Relaxed structures: P-4m2 InGaP2(100) [zincblende (110)] on Fm-3m SrSe(100)

5 cells of InGaP2(100) on 6 of SrSe(100), with [02-1] along [01-3]; the film is strained by +3.9% and −0.8% in the plane and −1.3% along its normal. The learned potential PET-MAD placed the film on the substrate, for up to three pairs of terminations. DFT then relaxed up to 6 Å on each side of the interface, with the rest of the substrate held and the rest of the film rigid, and the same atoms of each slab alone.

The interface (30 Ga, 30 In, 60 P, 36 Se and 36 Sr atoms), relaxed in r2SCAN+rVV10:
192
Lattice="4.4203 8.8405 0 -8.8405 8.8405 0 0 0 53.76" pbc="T T F"
Se 0.001 0.004 6.701
Se -4.42 4.425 6.701
Se 0.001 4.424 6.701
Se -4.42 8.845 6.701
Se 0.001 8.845 6.701
Se -4.42 13.265 6.701
Sr -2.209 2.214 6.783
Sr -6.629 6.634 6.783
Sr -2.209 6.634 6.783
Sr 2.212 6.634 6.783
Sr -6.629 11.054 6.783
Sr -2.209 11.054 6.783
Se -2.21 2.214 9.846
Sr -4.415 4.425 9.82
Sr 0.005 4.425 9.82
Se -6.63 6.634 9.846
Se -2.21 6.634 9.846
Se 2.211 6.634 9.846
Sr -8.835 8.845 9.82
Sr -4.415 8.845 9.82
Sr 0.005 8.845 9.82
Se -6.63 11.054 9.846
Se -2.21 11.054 9.846
Sr -4.415 13.266 9.82
Se 0 0 12.956
Sr -2.21 2.21 12.956
Se -4.42 4.42 12.956
Se 0 4.42 12.956
Sr -6.63 6.63 12.956
Sr -2.21 6.63 12.956
Sr 2.21 6.63 12.956
Se -4.42 8.84 12.956
Se 0 8.841 12.956
Sr -6.63 11.051 12.956
Sr -2.21 11.051 12.956
Se -4.42 13.261 12.956
Sr 0 0 16.082
Se -2.21 2.21 16.082
Sr -4.42 4.42 16.082
Sr 0 4.42 16.082
Se -6.63 6.63 16.082
Se -2.21 6.63 16.082
Se 2.21 6.63 16.082
Sr -4.42 8.84 16.082
Sr 0 8.841 16.082
Se -6.63 11.051 16.082
Se -2.21 11.051 16.082
Sr -4.42 13.261 16.082
Se -4.366 4.415 19.147
Se 0.031 4.411 19.201
Sr -2.194 6.623 19.224
Sr 2.154 6.678 19.209
Se -8.795 8.825 19.194
Sr -6.582 11.037 19.227
Sr 2.226 11.017 19.151
Sr -2.242 11.089 19.177
Se -4.5 13.3 19.233
Sr -2.188 15.444 19.156
Se -4.392 8.829 19.27
Se -0.067 8.86 19.274
Se -2.039 2.106 22.12
Se -2.158 15.385 22.132
Se -2.289 11.265 22.188
Sr 0.033 13.175 22.193
Sr -4.348 17.589 22.248
Sr 0.035 4.298 22.297
Se 1.926 6.806 22.355
Sr -4.44 13.439 22.396
Sr -4.379 8.734 22.476
Sr -0.085 9.138 22.508
Se -2.228 6.494 22.706
Se -6.457 11.047 22.727
P 0.772 11.784 25.066
In -2.437 5.223 25.219
P -6.165 8.186 25.204
P -2.822 9.842 25.164
P -5.116 15.133 25.215
P -0.024 4.562 25.265
In 1.27 6.69 25.253
In -5.297 10.517 25.372
In -1.658 11.996 25.512
In -4.104 17.317 25.82
P 0.253 8.46 26.935
P -3.269 6.667 27.136
Ga -2.181 8.776 27.143
Ga 1.338 10.612 27.067
P -0.68 1.446 27.182
Ga -5.616 7.033 27.174
P -5.939 12.064 27.225
P -2.375 13.765 27.175
Ga 0.537 3.524 27.252
Ga -4.716 14.117 27.28
In 0.943 7.09 29.046
In -2.567 5.237 29.124
In -5.184 10.541 29.141
P 0.827 11.744 29.134
P -0.074 4.74 29.191
P -6.257 8.227 29.157
In -8.75 8.795 29.174
P -2.695 9.987 29.152
In -1.646 12.313 29.153
P -5.406 15.335 29.19
P -0.622 1.39 31.111
Ga 0.541 3.486 31.111
P -3.274 6.695 31.111
Ga -5.647 7.022 31.111
P 0.263 8.463 31.111
Ga -2.111 8.79 31.111
Ga 1.425 10.558 31.111
P -5.926 11.999 31.111
P -2.39 13.767 31.111
Ga -4.763 14.094 31.111
P -0.065 4.707 33.077
In -2.55 5.254 33.078
In 0.986 7.022 33.078
P -6.253 8.243 33.077
In -8.739 8.791 33.078
P -2.717 10.011 33.077
In -5.203 10.559 33.078
P 0.819 11.779 33.077
In -1.667 12.327 33.078
P -5.369 15.315 33.077
P -0.622 1.39 35.044
Ga 0.541 3.486 35.044
P -3.274 6.695 35.044
Ga -5.647 7.022 35.044
P 0.263 8.463 35.044
Ga -2.111 8.79 35.044
Ga 1.425 10.558 35.044
P -5.926 11.999 35.044
P -2.39 13.767 35.044
Ga -4.763 14.094 35.044
P -0.065 4.707 37.01
In -2.55 5.254 37.011
In 0.986 7.022 37.011
P -6.253 8.243 37.01
In -8.739 8.791 37.011
P -2.717 10.011 37.01
In -5.203 10.559 37.011
P 0.819 11.779 37.01
In -1.667 12.327 37.011
P -5.369 15.315 37.01
P -0.622 1.39 38.977
Ga 0.541 3.486 38.977
P -3.274 6.695 38.977
Ga -5.647 7.022 38.977
P 0.263 8.463 38.977
Ga -2.111 8.79 38.977
Ga 1.425 10.558 38.977
P -5.926 11.999 38.977
P -2.39 13.767 38.977
Ga -4.763 14.094 38.977
P -0.065 4.707 40.943
In -2.55 5.254 40.944
In 0.986 7.022 40.944
P -6.253 8.243 40.943
In -8.739 8.791 40.944
P -2.717 10.011 40.943
In -5.203 10.559 40.944
P 0.819 11.779 40.943
In -1.667 12.327 40.944
P -5.369 15.315 40.943
P -0.603 1.369 42.937
Ga 0.555 3.473 42.876
P -3.255 6.674 42.937
Ga -5.633 7.01 42.876
P 0.281 8.442 42.937
Ga -2.097 8.778 42.876
Ga 1.439 10.546 42.876
P -5.907 11.978 42.937
P -2.371 13.746 42.937
Ga -4.749 14.082 42.876
P -0.071 4.729 44.825
P -6.26 8.265 44.825
P -2.723 10.033 44.825
P 0.813 11.801 44.825
P -5.376 15.337 44.825
In -2.551 5.269 44.99
In 0.985 7.038 44.99
In -8.74 8.806 44.99
In -5.204 10.574 44.99
In -1.667 12.342 44.99
Ga 0.711 3.166 46.377
Ga -5.477 6.702 46.377
Ga -1.941 8.47 46.377
Ga 1.595 10.238 46.377
Ga -4.593 13.775 46.377
P -0.58 1.326 47.064
P -3.232 6.63 47.064
P 0.305 8.398 47.064
P -5.884 11.934 47.064
P -2.348 13.702 47.064

The strained slab of P-4m2 InGaP2(100) [zincblende (110)] alone (30 Ga, 30 In and 60 P atoms), relaxed in r2SCAN+rVV10:
120
Lattice="4.4203 8.8405 0 -8.8405 8.8405 0 0 0 35.84" pbc="T T F"
P 0.01 4.553 6.927
P -6.179 8.09 6.927
P -2.642 9.858 6.928
P 0.894 11.626 6.927
P -5.295 15.162 6.927
In -2.376 4.905 7.495
In 1.16 6.673 7.495
In -5.028 10.209 7.495
In -1.492 11.977 7.495
In -4.144 17.282 7.495
P -0.62 1.395 9.001
Ga 0.54 3.496 8.979
P -3.272 6.699 9
Ga -5.649 7.033 8.979
P 0.264 8.467 9
Ga -2.113 8.8 8.98
Ga 1.423 10.569 8.98
P -5.924 12.003 9.001
P -2.388 13.772 9.001
Ga -4.765 14.105 8.979
P -0.058 4.689 10.995
In -2.55 5.252 11.01
In 0.986 7.019 11.01
P -6.248 8.225 10.995
In -8.739 8.788 11.01
P -2.711 9.993 10.995
In -5.202 10.556 11.01
P 0.826 11.761 10.995
In -1.666 12.324 11.01
P -5.363 15.297 10.995
P -0.623 1.395 12.965
Ga 0.54 3.49 12.965
P -3.275 6.699 12.965
Ga -5.649 7.026 12.965
P 0.261 8.467 12.965
Ga -2.112 8.794 12.965
Ga 1.424 10.562 12.965
P -5.927 12.003 12.965
P -2.391 13.771 12.965
Ga -4.764 14.099 12.965
P -0.066 4.711 14.931
In -2.552 5.259 14.932
In 0.984 7.027 14.932
P -6.255 8.247 14.931
In -8.74 8.795 14.932
P -2.719 10.015 14.931
In -5.204 10.563 14.932
P 0.818 11.783 14.931
In -1.668 12.331 14.932
P -5.371 15.32 14.931
P -0.623 1.395 16.898
Ga 0.54 3.49 16.898
P -3.275 6.699 16.898
Ga -5.649 7.026 16.898
P 0.261 8.467 16.898
Ga -2.112 8.794 16.898
Ga 1.424 10.562 16.898
P -5.927 12.003 16.898
P -2.391 13.771 16.898
Ga -4.764 14.099 16.898
P -0.066 4.711 18.864
In -2.552 5.259 18.865
In 0.984 7.027 18.865
P -6.255 8.247 18.864
In -8.74 8.795 18.865
P -2.719 10.015 18.864
In -5.204 10.563 18.865
P 0.818 11.783 18.864
In -1.668 12.331 18.865
P -5.371 15.32 18.864
P -0.623 1.395 20.831
Ga 0.54 3.49 20.831
P -3.275 6.699 20.831
Ga -5.649 7.026 20.831
P 0.261 8.467 20.831
Ga -2.112 8.794 20.831
Ga 1.424 10.562 20.831
P -5.927 12.003 20.831
P -2.391 13.771 20.831
Ga -4.764 14.099 20.831
P -0.066 4.711 22.797
In -2.552 5.259 22.798
In 0.984 7.027 22.798
P -6.255 8.247 22.797
In -8.74 8.795 22.798
P -2.719 10.015 22.797
In -5.204 10.563 22.798
P 0.818 11.783 22.797
In -1.668 12.331 22.798
P -5.371 15.32 22.797
Ga 0.554 3.478 24.73
Ga -5.635 7.014 24.73
Ga -2.098 8.782 24.73
Ga 1.438 10.55 24.73
Ga -4.75 14.086 24.73
P -0.604 1.374 24.791
P -3.257 6.678 24.791
P 0.28 8.446 24.791
P -5.909 11.982 24.791
P -2.373 13.75 24.791
P -0.073 4.733 26.679
P -6.261 8.269 26.679
P -2.725 10.037 26.679
P 0.811 11.806 26.679
P -5.377 15.342 26.679
In -2.553 5.274 26.844
In 0.983 7.042 26.844
In -8.741 8.81 26.844
In -5.205 10.578 26.844
In -1.669 12.346 26.844
Ga 0.71 3.17 28.231
Ga -5.479 6.707 28.231
Ga -1.943 8.475 28.231
Ga 1.593 10.243 28.231
Ga -4.595 13.779 28.231
P -0.581 1.33 28.918
P -3.233 6.634 28.918
P 0.303 8.402 28.918
P -5.885 11.939 28.918
P -2.349 13.707 28.918

The interface (30 Ga, 30 In, 60 P, 36 Se and 36 Sr atoms), relaxed in r2SCAN+rVV10:
192
Lattice="4.4203 8.8405 0 -8.8405 8.8405 0 0 0 53.76" pbc="T T F"
Se 0.001 0.004 6.557
Sr -2.209 2.214 6.638
Se -4.42 4.425 6.557
Se 0.001 4.424 6.557
Sr -6.629 6.634 6.638
Sr -2.209 6.634 6.638
Sr 2.212 6.634 6.638
Se -4.42 8.845 6.557
Se 0.001 8.845 6.557
Sr -6.629 11.054 6.638
Sr -2.209 11.054 6.638
Se -4.42 13.265 6.557
Se -2.21 2.214 9.701
Sr -4.415 4.425 9.676
Sr 0.005 4.425 9.676
Se -6.63 6.634 9.701
Se -2.21 6.634 9.701
Se 2.211 6.634 9.701
Sr -8.835 8.845 9.676
Sr -4.415 8.845 9.676
Sr 0.005 8.845 9.676
Se -6.63 11.054 9.701
Se -2.21 11.054 9.701
Sr -4.415 13.266 9.676
Se 0 0 12.812
Sr -2.21 2.21 12.812
Se -4.42 4.42 12.812
Se 0 4.42 12.812
Sr -6.63 6.63 12.812
Sr -2.21 6.63 12.812
Sr 2.21 6.63 12.812
Se -4.42 8.84 12.812
Se 0 8.841 12.812
Sr -6.63 11.051 12.812
Sr -2.21 11.051 12.812
Se -4.42 13.261 12.812
Sr 0 0 15.937
Se -2.21 2.21 15.937
Sr -4.42 4.42 15.937
Sr 0 4.42 15.937
Se -6.63 6.63 15.937
Se -2.21 6.63 15.937
Se 2.21 6.63 15.937
Sr -4.42 8.84 15.937
Sr 0 8.841 15.937
Se -6.63 11.051 15.937
Se -2.21 11.051 15.937
Sr -4.42 13.261 15.937
Se -0.012 0.018 19.029
Sr -2.219 2.224 19.043
Se 0.027 4.418 19.046
Sr -6.642 6.647 19.009
Sr -2.22 11.062 18.998
Sr -2.186 6.624 19.08
Sr 2.207 6.643 19.099
Se -4.369 8.862 19.073
Se -0.035 8.878 19.099
Sr -6.61 11.049 19.093
Se -4.407 13.244 19.122
Se -0.035 13.25 19.062
Se -6.642 6.663 21.976
Sr 0.001 0.062 22.105
Se -2.271 2.271 22.067
Sr -4.412 4.521 22.141
Se -2.136 6.588 22.145
Sr 0.014 4.358 22.159
Se 2.202 6.709 22.212
Sr -4.411 8.767 22.202
Se -6.585 11 22.194
Sr 0.047 8.848 22.278
Sr -4.509 13.343 22.337
Se -2.285 11.161 22.956
P -0.57 3.036 25.216
P -3.421 8.35 25.221
P 0.278 10.032 25.239
P -5.923 13.639 25.282
P -2.462 15.396 25.305
Ga -2.103 10.372 25.369
Ga -2.851 3.049 25.819
Ga 0.68 4.875 25.962
Ga -5.614 8.409 25.971
Ga -4.676 15.476 26.005
In -2.657 6.963 27.227
In 0.048 1.679 27.331
In 0.889 8.754 27.333
P -2.751 11.674 27.318
In -5.208 12.252 27.313
In -1.757 13.998 27.338
P -3.671 4.625 27.382
P -0.159 6.443 27.456
P 3.372 8.228 27.493
P -6.337 9.985 27.507
P -0.686 3.085 29.346
P -3.312 8.361 29.311
Ga -2.179 10.488 29.335
P -5.97 13.681 29.333
Ga -3.061 3.416 29.381
Ga 0.487 5.177 29.402
Ga -5.684 8.696 29.42
P 0.198 10.16 29.355
P -2.431 15.444 29.36
Ga -4.806 15.781 29.415
In 0.039 1.649 31.333
P -3.663 4.637 31.332
P -0.127 6.405 31.332
In -2.613 6.953 31.333
P 3.409 8.174 31.332
In 0.923 8.721 31.333
P -6.316 9.942 31.332
P -2.779 11.71 31.332
In -5.265 12.257 31.333
In -1.729 14.026 31.333
P -0.684 3.089 33.299
Ga -3.057 3.416 33.3
Ga 0.479 5.185 33.3
P -3.336 8.393 33.299
Ga -5.709 8.721 33.3
P 0.2 10.161 33.299
Ga -2.173 10.489 33.3
P -5.988 13.698 33.299
P -2.452 15.466 33.299
Ga -4.825 15.793 33.3
In 0.039 1.649 35.266
P -3.663 4.637 35.266
P -0.127 6.405 35.266
In -2.613 6.953 35.266
P 3.409 8.174 35.266
In 0.923 8.721 35.266
P -6.316 9.942 35.266
P -2.779 11.71 35.266
In -5.265 12.257 35.266
In -1.729 14.026 35.266
P -0.684 3.089 37.232
Ga -3.057 3.416 37.233
Ga 0.479 5.185 37.233
P -3.336 8.393 37.232
Ga -5.709 8.721 37.233
P 0.2 10.161 37.232
Ga -2.173 10.489 37.233
P -5.988 13.698 37.232
P -2.452 15.466 37.232
Ga -4.825 15.793 37.233
In 0.039 1.649 39.2
P -3.663 4.637 39.199
P -0.127 6.405 39.199
In -2.613 6.953 39.2
P 3.409 8.174 39.199
In 0.923 8.721 39.2
P -6.316 9.942 39.199
P -2.779 11.71 39.199
In -5.265 12.257 39.2
In -1.729 14.026 39.2
P -0.684 3.089 41.165
Ga -3.057 3.416 41.166
Ga 0.479 5.185 41.166
P -3.336 8.393 41.165
Ga -5.709 8.721 41.166
P 0.2 10.161 41.165
Ga -2.173 10.489 41.166
P -5.988 13.698 41.165
P -2.452 15.466 41.165
Ga -4.825 15.793 41.166
In 0.043 1.64 43.108
P -3.652 4.611 43.138
P -0.116 6.379 43.138
In -2.609 6.945 43.108
P 3.421 8.147 43.138
In 0.927 8.713 43.108
P -6.304 9.915 43.138
P -2.768 11.683 43.138
In -5.261 12.249 43.108
In -1.725 14.017 43.108
P -0.675 3.081 45.123
Ga -3.048 3.411 45.146
Ga 0.488 5.179 45.146
P -3.327 8.386 45.123
Ga -5.7 8.715 45.146
P 0.209 10.154 45.123
Ga -2.164 10.483 45.146
P -5.979 13.69 45.123
P -2.443 15.458 45.123
Ga -4.816 15.787 45.146
In 0.219 1.29 46.628
In -2.433 6.594 46.628
In 1.103 8.363 46.628
In -5.086 11.899 46.628
In -1.549 13.667 46.628
P -3.586 4.479 47.207
P -0.049 6.247 47.207
P 3.487 8.015 47.207
P -6.238 9.783 47.207
P -2.701 11.551 47.207

The strained slab of P-4m2 InGaP2(100) [zincblende (110)] alone (30 Ga, 30 In and 60 P atoms), relaxed in r2SCAN+rVV10:
120
Lattice="4.4203 8.8405 0 -8.8405 8.8405 0 0 0 35.84" pbc="T T F"
P -0.641 3.027 6.913
P -3.292 8.331 6.912
P 0.244 10.099 6.912
P -5.944 13.636 6.912
P -2.408 15.404 6.912
Ga -2.881 3.088 7.616
Ga 0.656 4.855 7.617
Ga -5.533 8.393 7.616
Ga -1.996 10.159 7.619
Ga -4.648 15.464 7.618
In 0.037 1.671 8.988
In -2.614 6.975 8.988
In 0.921 8.743 8.988
In -5.266 12.28 8.988
In -1.731 14.048 8.988
P -3.671 4.667 9.157
P -0.134 6.434 9.157
P 3.402 8.203 9.157
P -6.323 9.971 9.157
P -2.786 11.739 9.158
P -0.666 3.075 11.046
P -3.318 8.379 11.046
P 0.219 10.147 11.045
P -5.97 13.683 11.046
P -2.433 15.452 11.045
Ga -3.043 3.411 11.109
Ga 0.493 5.179 11.109
Ga -5.695 8.716 11.109
Ga -2.159 10.483 11.11
Ga -4.811 15.787 11.109
In 0.043 1.653 13.044
P -3.66 4.641 13.043
P -0.124 6.409 13.043
In -2.609 6.957 13.044
P 3.413 8.177 13.043
In 0.927 8.725 13.044
P -6.312 9.945 13.043
P -2.776 11.713 13.043
In -5.261 12.261 13.044
In -1.725 14.029 13.044
P -0.68 3.093 15.01
Ga -3.054 3.42 15.011
Ga 0.483 5.188 15.011
P -3.332 8.397 15.01
Ga -5.706 8.725 15.011
P 0.204 10.165 15.01
Ga -2.17 10.493 15.011
P -5.985 13.701 15.01
P -2.448 15.47 15.01
Ga -4.822 15.797 15.011
In 0.043 1.653 16.977
P -3.66 4.641 16.977
P -0.124 6.409 16.977
In -2.609 6.957 16.977
P 3.413 8.177 16.977
In 0.927 8.725 16.977
P -6.312 9.945 16.977
P -2.776 11.713 16.977
In -5.261 12.261 16.977
In -1.725 14.029 16.977
P -0.68 3.093 18.943
Ga -3.054 3.42 18.944
Ga 0.483 5.188 18.944
P -3.332 8.397 18.943
Ga -5.706 8.725 18.944
P 0.204 10.165 18.943
Ga -2.17 10.493 18.944
P -5.985 13.701 18.943
P -2.448 15.47 18.943
Ga -4.822 15.797 18.944
In 0.043 1.653 20.91
P -3.66 4.641 20.91
P -0.124 6.409 20.91
In -2.609 6.957 20.91
P 3.413 8.177 20.91
In 0.927 8.725 20.91
P -6.312 9.945 20.91
P -2.776 11.713 20.91
In -5.261 12.261 20.91
In -1.725 14.029 20.91
P -0.68 3.093 22.876
Ga -3.054 3.42 22.877
Ga 0.483 5.188 22.877
P -3.332 8.397 22.876
Ga -5.706 8.725 22.877
P 0.204 10.165 22.876
Ga -2.17 10.493 22.877
P -5.985 13.701 22.876
P -2.448 15.47 22.876
Ga -4.822 15.797 22.877
In 0.047 1.644 24.818
P -3.648 4.614 24.849
P -0.112 6.382 24.849
In -2.605 6.948 24.818
P 3.424 8.15 24.849
In 0.931 8.716 24.818
P -6.3 9.919 24.849
P -2.764 11.687 24.849
In -5.257 12.253 24.818
In -1.721 14.021 24.818
P -0.671 3.085 26.834
P -3.323 8.389 26.834
P 0.213 10.157 26.834
P -5.975 13.693 26.834
P -2.439 15.462 26.834
Ga -3.044 3.414 26.857
Ga 0.492 5.182 26.857
Ga -5.697 8.719 26.857
Ga -2.16 10.487 26.857
Ga -4.813 15.791 26.857
In 0.222 1.294 28.339
In -2.43 6.598 28.339
In 1.107 8.366 28.339
In -5.082 11.902 28.339
In -1.546 13.67 28.339
P -3.582 4.483 28.918
P -0.046 6.251 28.918
P 3.491 8.019 28.918
P -6.234 9.787 28.918
P -2.698 11.555 28.918
